Relaxed surfaces of TiMn2O5 (Cmcm)

Miller indices refer to the conventional cell with roughly a = 3.7 Å, b = 9.7 Å, c = 10.3 Å. A slab's termination, or an adsorbate's site, needn't be the most stable one. Unless it was free, the lattice is the bulk crystal's, which may come from another functional.

A (010) slab (8 Mn, 20 O and 4 Ti atoms), relaxed in r2SCAN:
32
Lattice="3.6842 0 0 0 10.4317 0 0 0 28.6143" pbc="T T F"
O 0 2.609 7.568
Ti 1.842 2.608 8.17
O 1.842 1.208 9.288
O 1.842 4.008 9.289
Mn 1.842 0.661 10.979
Mn 1.842 4.555 10.979
O 0 0.752 11.402
O 0 4.464 11.402
O 1.842 2.608 12.176
O 1.842 5.849 12.435
O 1.842 9.798 12.434
Ti 0 2.608 12.831
Mn 0 5.696 12.882
Mn 0 9.951 12.881
O 0 1.29 14.053
O 0 3.926 14.053
O 0 6.505 14.562
O 0 9.141 14.561
Mn 0 0.48 15.733
Mn 0 4.735 15.733
Ti 0 7.824 15.783
O 1.842 0.633 16.179
O 1.842 4.583 16.18
O 1.842 7.823 16.439
O 0 5.967 17.213
O 0 9.68 17.212
Mn 1.842 5.877 17.635
Mn 1.842 9.77 17.635
O 1.842 6.424 19.326
O 1.842 9.224 19.325
Ti 1.842 7.824 20.444
O 0 7.824 21.046

A (010) slab with OH added as an adsorbate (1 H, 16 Mn, 41 O and 8 Ti atoms, net moment 1 μB), relaxed in r2SCAN with the first 32 atoms held:
66
Lattice="7.3685 0 0 0 10.4317 0 0 0 28.6143" pbc="T T F"
O 0 2.609 6.318
O 3.684 2.609 6.318
Ti 1.842 2.608 6.92
Ti 5.526 2.608 6.92
O 1.842 1.208 8.038
O 5.526 1.208 8.038
O 1.842 4.008 8.039
O 5.526 4.008 8.039
Mn 1.842 0.661 9.729
Mn 5.526 0.661 9.729
Mn 1.842 4.555 9.729
Mn 5.526 4.555 9.729
O 0 0.752 10.152
O 3.684 0.752 10.152
O 0 4.464 10.152
O 3.684 4.464 10.152
O 1.842 2.608 10.926
O 5.526 2.608 10.926
O 1.842 5.849 11.185
O 5.526 5.849 11.185
O 1.842 9.798 11.184
O 5.526 9.798 11.184
Ti 0 2.608 11.581
Ti 3.684 2.608 11.581
Mn 0 5.696 11.632
Mn 3.684 5.696 11.632
Mn 0 9.951 11.631
Mn 3.684 9.951 11.631
O 0 1.29 12.803
O 3.684 1.29 12.803
O 0 3.926 12.803
O 3.684 3.926 12.803
O 7.363 8.938 13.174
O 3.675 6.555 13.284
O 3.688 9.169 13.324
O 7.366 6.287 13.46
Mn 3.665 4.799 14.434
Mn 3.688 0.512 14.481
Mn 7.363 4.633 14.505
Ti 3.676 7.85 14.545
Ti 7.365 7.838 14.511
Mn 0.013 0.877 14.664
O 1.837 4.674 14.855
O 5.493 4.693 14.855
O 1.871 0.715 14.955
O 5.504 0.754 14.985
O 1.819 7.84 15.189
O 5.537 7.837 15.193
O 7.263 2.923 15.348
H 6.329 2.904 15.602
O 3.667 6.021 15.933
O 3.685 9.679 15.94
O 7.367 9.763 15.896
O 7.353 5.836 16.006
Mn 1.827 5.887 16.376
Mn 5.51 5.917 16.37
Mn 1.829 9.801 16.357
Mn 5.538 9.801 16.358
O 1.815 9.247 18.046
O 5.544 9.233 18.041
O 5.507 6.439 18.065
O 1.836 6.45 18.058
Ti 5.519 7.848 19.175
Ti 1.831 7.855 19.171
O 7.358 7.846 19.778
O 3.674 7.863 19.771

A (010) slab (16 Mn, 40 O and 8 Ti atoms), relaxed in r2SCAN with the first 32 atoms held:
64
Lattice="7.3685 0 0 0 10.4317 0 0 0 28.6143" pbc="T T F"
O 0 2.609 6.318
O 3.684 2.609 6.318
Ti 1.842 2.608 6.92
Ti 5.526 2.608 6.92
O 1.842 1.208 8.038
O 5.526 1.208 8.038
O 1.842 4.008 8.039
O 5.526 4.008 8.039
Mn 1.842 0.661 9.729
Mn 5.526 0.661 9.729
Mn 1.842 4.555 9.729
Mn 5.526 4.555 9.729
O 0 0.752 10.152
O 3.684 0.752 10.152
O 0 4.464 10.152
O 3.684 4.464 10.152
O 1.842 2.608 10.926
O 5.526 2.608 10.926
O 1.842 5.849 11.185
O 5.526 5.849 11.185
O 1.842 9.798 11.184
O 5.526 9.798 11.184
Ti 0 2.608 11.581
Ti 3.684 2.608 11.581
Mn 0 5.696 11.632
Mn 3.684 5.696 11.632
Mn 0 9.951 11.631
Mn 3.684 9.951 11.631
O 0 1.29 12.803
O 3.684 1.29 12.803
O 0 3.926 12.803
O 3.684 3.926 12.803
O 0 6.506 13.312
O 3.684 6.505 13.312
O 0 9.14 13.311
O 3.684 9.141 13.311
Mn 0 0.478 14.482
Mn 3.685 0.479 14.483
Mn 0.001 4.736 14.483
Mn 3.685 4.735 14.483
Ti 0.001 7.822 14.535
Ti 3.684 7.823 14.534
O 1.843 0.633 14.93
O 5.527 0.632 14.93
O 1.843 4.584 14.931
O 5.527 4.583 14.931
O 1.843 7.823 15.191
O 5.528 7.823 15.191
O 0.001 5.969 15.962
O 3.685 5.969 15.962
O 0.001 9.676 15.962
O 3.685 9.677 15.962
Mn 1.844 5.878 16.386
Mn 5.527 5.878 16.386
Mn 1.843 9.769 16.387
Mn 5.527 9.769 16.386
O 1.845 6.428 18.076
O 5.528 6.425 18.076
O 1.843 9.227 18.078
O 5.529 9.225 18.077
Ti 1.844 7.826 19.195
Ti 5.528 7.824 19.195
O 0.002 7.824 19.797
O 3.687 7.825 19.797

A (010) slab (16 Mn, 40 O and 8 Ti atoms), relaxed in HSE06+D4 with the first 32 atoms held:
64
Lattice="7.3685 0 0 0 10.4317 0 0 0 28.6143" pbc="T T F"
O 0 2.609 6.318
O 3.684 2.609 6.318
Ti 1.842 2.608 6.92
Ti 5.526 2.608 6.92
O 1.842 1.208 8.038
O 5.526 1.208 8.038
O 1.842 4.008 8.039
O 5.526 4.008 8.039
Mn 1.842 0.661 9.729
Mn 5.526 0.661 9.729
Mn 1.842 4.555 9.729
Mn 5.526 4.555 9.729
O 0 0.752 10.152
O 3.684 0.752 10.152
O 0 4.464 10.152
O 3.684 4.464 10.152
O 1.842 2.608 10.926
O 5.526 2.608 10.926
O 1.842 5.849 11.185
O 5.526 5.849 11.185
O 1.842 9.798 11.184
O 5.526 9.798 11.184
Ti 0 2.608 11.581
Ti 3.684 2.608 11.581
Mn 0 5.696 11.632
Mn 3.684 5.696 11.632
Mn 0 9.951 11.631
Mn 3.684 9.951 11.631
O 0 1.29 12.803
O 3.684 1.29 12.803
O 0 3.926 12.803
O 3.684 3.926 12.803
O 0 6.515 13.295
O 3.684 6.515 13.295
O 0 9.132 13.295
O 3.684 9.132 13.295
Mn 0 0.476 14.473
Mn 3.684 0.476 14.473
Mn 0 4.74 14.473
Mn 3.684 4.74 14.473
Ti 0 7.824 14.5
Ti 3.684 7.824 14.5
O 1.842 0.62 14.914
O 5.526 0.62 14.914
O 1.842 4.595 14.915
O 5.526 4.595 14.915
O 1.842 7.823 15.131
O 5.526 7.823 15.131
O 0 5.976 15.935
O 3.684 5.976 15.935
O 0 9.671 15.934
O 3.684 9.671 15.934
Mn 1.842 5.889 16.353
Mn 5.526 5.889 16.353
Mn 1.842 9.758 16.353
Mn 5.526 9.758 16.353
O 1.842 6.433 18.039
O 5.526 6.433 18.039
O 1.842 9.214 18.038
O 5.526 9.214 18.038
Ti 1.842 7.824 19.145
Ti 5.526 7.824 19.145
O 0 7.824 19.737
O 3.684 7.824 19.737

A (010) slab with OH added as an adsorbate (1 H, 16 Mn, 41 O and 8 Ti atoms, net moment 1 μB), relaxed in HSE06+D4 with the first 32 atoms held:
66
Lattice="7.3685 0 0 0 10.4317 0 0 0 28.6143" pbc="T T F"
O 0 2.609 6.318
O 3.684 2.609 6.318
Ti 1.842 2.608 6.92
Ti 5.526 2.608 6.92
O 1.842 1.208 8.038
O 5.526 1.208 8.038
O 1.842 4.008 8.039
O 5.526 4.008 8.039
Mn 1.842 0.661 9.729
Mn 5.526 0.661 9.729
Mn 1.842 4.555 9.729
Mn 5.526 4.555 9.729
O 0 0.752 10.152
O 3.684 0.752 10.152
O 0 4.464 10.152
O 3.684 4.464 10.152
O 1.842 2.608 10.926
O 5.526 2.608 10.926
O 1.842 5.849 11.185
O 5.526 5.849 11.185
O 1.842 9.798 11.184
O 5.526 9.798 11.184
Ti 0 2.608 11.581
Ti 3.684 2.608 11.581
Mn 0 5.696 11.632
Mn 3.684 5.696 11.632
Mn 0 9.951 11.631
Mn 3.684 9.951 11.631
O 0 1.29 12.803
O 3.684 1.29 12.803
O 0 3.926 12.803
O 3.684 3.926 12.803
O 0.006 8.929 13.164
O 3.692 6.56 13.272
O 3.679 9.155 13.306
O 0.002 6.284 13.45
Mn 3.705 4.772 14.439
Mn 3.679 0.505 14.473
Mn 0.007 4.636 14.497
Ti 0.003 7.829 14.479
Ti 3.691 7.847 14.509
Mn 7.354 0.84 14.642
O 1.871 4.693 14.841
O 5.539 4.679 14.838
O 5.501 0.68 14.927
O 1.858 0.729 14.963
O 1.83 7.83 15.137
O 5.549 7.834 15.133
O 0.095 2.948 15.338
H 1.026 2.92 15.586
O 3.702 6.001 15.918
O 3.681 9.673 15.915
O 0 9.761 15.882
O 0.015 5.836 15.98
Mn 1.856 5.916 16.345
Mn 1.83 9.788 16.331
Mn 5.537 9.782 16.326
Mn 5.544 5.883 16.355
O 1.853 6.438 18.033
O 5.536 6.429 18.037
O 1.823 9.214 18.007
O 5.551 9.207 18.003
Ti 1.845 7.838 19.129
Ti 5.535 7.834 19.126
O 0.009 7.835 19.724
O 3.692 7.848 19.711
